Relaxed crystal structures

Ga3AlAs4 (I-42m), relaxed in r2SCAN:
{"group": "I-42m", "cell": {"a": 5.67, "c": 11.339}, "sites": [["Al", "2a", 0, 0, 0], ["Ga", "2b", 0, 0, 0.5], ["Ga", "4d", 0, 0.5, 0.25], ["As", "8i", 0.25, 0.25, 0.1249]]}

Sr3AsN (Pnma), relaxed in r2SCAN:
{"group": "Pnma", "cell": {"a": 7.243, "b": 10.177, "c": 7.153}, "sites": [["N", "4b", 0, 0, 0.5], ["As", "4c", 0.0371, 0.25, 0.9924], ["Sr", "4c", 0.4828, 0.25, 0.0648], ["Sr", "8d", 0.2904, 0.0343, 0.7093]]}

Ga5AlAs6 (P63cm), relaxed in r2SCAN:
{"group": "P6_3cm", "cell": {"a": 6.931, "c": 13.131}, "sites": [["Al", "2a", 0, 0, 0], ["Ga", "4b", "1/3", "2/3", 0.0002], ["Ga", "6c", 0.3335, 0, 0.25], ["As", "2a", 0, 0, 0.1868], ["As", "4b", "1/3", "2/3", 0.187], ["As", "6c", 0.3336, 0, 0.4377]]}

Na3GaAs2 (Ibam), relaxed in r2SCAN:
{"group": "Ibam", "cell": {"a": 13.4, "b": 6.895, "c": 6.335}, "sites": [["Ga", "4a", 0, 0, 0.25], ["Na", "4b", 0.5, 0, 0.25], ["Na", "8j", 0.3143, 0.3104, 0], ["As", "8j", 0.1034, 0.2032, 0]]}

Ga6AlAs7 (R3), relaxed in r2SCAN:
{"group": "R3", "cell": {"a": 10.605, "c": 9.818}, "sites": [["Al", "3a", 0, 0, 0], ["Ga", "9b", 0.1431, 0.4288, 0.0003], ["Ga", "9b", 0.8574, 0.5715, -0.0002], ["As", "3a", 0, 0, 0.2501], ["As", "9b", 0.1427, 0.4285, 0.2502], ["As", "9b", 0.8571, 0.5714, 0.2499]]}

Ga6AlAs7 (R3m), relaxed in r2SCAN:
{"group": "R3m", "cell": {"a": 4.008, "c": 68.721}, "sites": [["Al", "3a", 0, 0, 0], ["Ga", "3a", 0, 0, 0.1429], ["Ga", "3a", 0, 0, 0.2858], ["Ga", "3a", 0, 0, 0.4287], ["Ga", "3a", 0, 0, 0.5715], ["Ga", "3a", 0, 0, 0.7145], ["Ga", "3a", 0, 0, 0.8572], ["As", "3a", 0, 0, 0.0358], ["As", "3a", 0, 0, 0.1787], ["As", "3a", 0, 0, 0.3215], ["As", "3a", 0, 0, 0.4644], ["As", "3a", 0, 0, 0.6072], ["As", "3a", 0, 0, 0.7501], ["As", "3a", 0, 0, 0.8929]]}

Ga6AlAs7 (I-4m2), relaxed in r2SCAN:
{"group": "I-4m2", "cell": {"a": 4.008, "c": 39.67}, "sites": [["Al", "2a", 0, 0, 0], ["Ga", "4e", 0, 0, 0.1429], ["Ga", "4e", 0, 0, 0.2857], ["Ga", "4e", 0, 0, 0.4285], ["As", "4f", 0, 0.5, 0.0357], ["As", "4f", 0, 0.5, 0.1786], ["As", "4f", 0, 0.5, 0.6072], ["As", "2d", 0, 0.5, 0.75]]}
